Relaxed surfaces of HfSnTe3 (Fddd)

Miller indices refer to the conventional cell with roughly a = 8.6 Å, b = 12.2 Å, c = 25.5 Å. A slab's termination, or an adsorbate's site, needn't be the most stable one. Unless it was free, the lattice is the bulk crystal's, which may come from another functional.

A (111) slab (8 Hf, 8 Sn and 24 Te atoms), relaxed in r2SCAN:
40
Lattice="7.5304 0 0 -2.5004 13.2351 0 0 0 29.3092" pbc="T T F"
Te 3.441 5.124 7.646
Te 3.293 8.731 8.729
Sn 4.376 2.722 8.785
Te -0.803 11.008 9.249
Te 2.996 12.648 9.703
Hf 3.931 6.209 10.104
Sn 0.689 8.656 10.253
Te 2.028 1.725 10.388
Hf 4.305 10.301 10.839
Te 5.472 4.034 11.153
Hf 0.604 12.395 11.324
Te 1.714 5.616 11.621
Sn 6.828 0.936 11.873
Te 5.451 7.882 11.944
Te 1.901 10.065 12.522
Hf 3.091 3.192 12.673
Te -1.787 11.814 12.957
Te 4.307 0.756 13.538
Sn 3.135 7.198 13.811
Te 0.748 2.873 14.332
Te 4.223 4.66 14.978
Sn 1.837 0.336 15.498
Te 0.664 6.778 15.771
Te 4.258 8.954 16.352
Hf 1.881 4.341 16.636
Te 0.571 10.703 16.787
Sn 5.674 6.597 17.436
Te 4.55 12.886 17.365
Te 3.257 1.917 17.688
Hf 1.867 8.373 17.985
Te -0.5 3.499 18.156
Hf -1.834 10.467 18.47
Te 2.944 5.808 18.921
Sn 1.782 12.113 19.056
Hf 1.04 1.325 19.205
Te -0.525 8.12 19.607
Te 3.274 9.761 20.06
Sn 0.596 4.811 20.524
Te -0.822 12.038 20.58
Te 1.531 2.409 21.663

A (101) slab (12 Hf, 12 Sn and 36 Te atoms), relaxed in r2SCAN:
60
Lattice="12.309 0 0 0 13.4692 0 0 0 29.9483" pbc="T T F"
Te 7.895 5.915 7.715
Te 4.414 12.649 7.715
Te 4.745 2.761 8.912
Sn 7.669 3.358 8.948
Te 7.564 9.496 8.912
Sn 4.64 10.093 8.948
Hf 5.226 0.12 10.118
Te 4.343 6.663 10.078
Hf 7.083 6.854 10.118
Te 7.966 13.398 10.078
Hf 4.557 4.033 11.429
Hf 7.752 10.768 11.429
Te 1.635 4.181 11.546
Te 10.674 10.916 11.546
Te 7.469 4.451 11.645
Te 4.84 11.186 11.645
Te 4.704 1.474 12.685
Te 7.605 8.209 12.685
Sn 7.821 1.154 12.872
Sn 4.489 7.888 12.872
Sn 1.616 1.603 12.953
Sn 10.693 8.338 12.953
Te 10.849 1.247 13.101
Te 1.46 7.981 13.101
Te 4.416 5.228 14.169
Hf 1.517 5.317 14.227
Te 7.893 11.963 14.169
Hf 10.792 12.052 14.227
Te 10.858 5.126 14.314
Te 1.451 11.861 14.314
Te 1.451 2.751 15.635
Te 10.858 9.486 15.635
Hf 10.792 2.56 15.721
Hf 1.517 9.295 15.721
Te 7.893 2.649 15.779
Te 4.416 9.384 15.779
Te 1.46 6.63 16.847
Te 10.849 13.365 16.847
Sn 10.693 6.274 16.996
Sn 1.616 13.009 16.996
Sn 4.489 6.724 17.076
Sn 7.821 13.458 17.076
Te 7.605 6.403 17.264
Te 4.704 13.138 17.264
Te 4.84 3.426 18.303
Te 7.469 10.161 18.303
Te 10.674 3.696 18.402
Te 1.635 10.431 18.402
Hf 7.752 3.844 18.519
Hf 4.557 10.579 18.519
Hf 5.226 1.023 19.831
Hf 7.083 7.758 19.831
Te 7.966 1.214 19.87
Te 4.343 7.949 19.87
Sn 4.64 4.519 21
Te 7.564 5.116 21.036
Sn 7.669 11.254 21
Te 4.745 11.851 21.036
Te 4.414 1.963 22.233
Te 7.895 8.697 22.233

A (110) slab (12 Hf, 12 Sn and 36 Te atoms), relaxed in r2SCAN:
60
Lattice="7.5304 0 0 0 25.5022 0 0 0 25.8195" pbc="T T F"
Te 3.502 5.749 7.537
Te 6.661 11.908 7.454
Te 2.895 13.594 7.454
Te 7.267 19.753 7.537
Te 3.249 9.509 7.582
Te 7.014 15.993 7.582
Sn 0.584 9.9 9.032
Sn 4.349 15.602 9.032
Hf 4.24 11.659 9.131
Hf 0.475 13.843 9.131
Sn 4.313 3.751 9.305
Sn 0.548 21.752 9.305
Hf 3.942 7.537 9.591
Hf 0.177 17.965 9.591
Te 1.84 11.825 10.843
Te 5.605 13.677 10.843
Te 5.46 9.616 10.851
Te 1.695 15.886 10.851
Te 5.525 0.885 11.231
Te 5.46 5.629 11.213
Te 1.695 19.873 11.213
Te 1.759 24.617 11.231
Te 2.014 3.222 11.254
Te 1.749 7.38 11.252
Te 5.514 18.122 11.252
Te 5.779 22.28 11.254
Hf 3.118 1.024 12.91
Sn 6.883 2.934 12.91
Hf 3.118 5.351 12.91
Sn 3.118 9.587 12.91
Sn 6.883 15.915 12.91
Hf 6.883 20.151 12.91
Sn 3.118 22.568 12.91
Hf 6.883 24.478 12.91
Te 0.712 0.885 14.589
Te 4.223 3.222 14.565
Te 0.777 5.629 14.607
Te 4.488 7.38 14.567
Te 0.722 18.122 14.567
Te 4.542 19.873 14.607
Te 0.457 22.28 14.565
Te 4.477 24.617 14.589
Te 0.776 9.616 14.969
Te 4.397 11.825 14.977
Te 0.632 13.677 14.977
Te 4.541 15.886 14.969
Hf 2.295 7.537 16.229
Hf 6.06 17.965 16.229
Sn 1.923 3.751 16.514
Sn 5.689 21.752 16.514
Hf 1.996 11.659 16.689
Hf 5.761 13.843 16.689
Sn 5.652 9.9 16.787
Sn 1.887 15.602 16.787
Te 2.988 9.509 18.237
Te 6.753 15.993 18.237
Te 2.735 5.749 18.282
Te 6.5 19.753 18.282
Te 7.106 11.908 18.366
Te 3.341 13.594 18.366
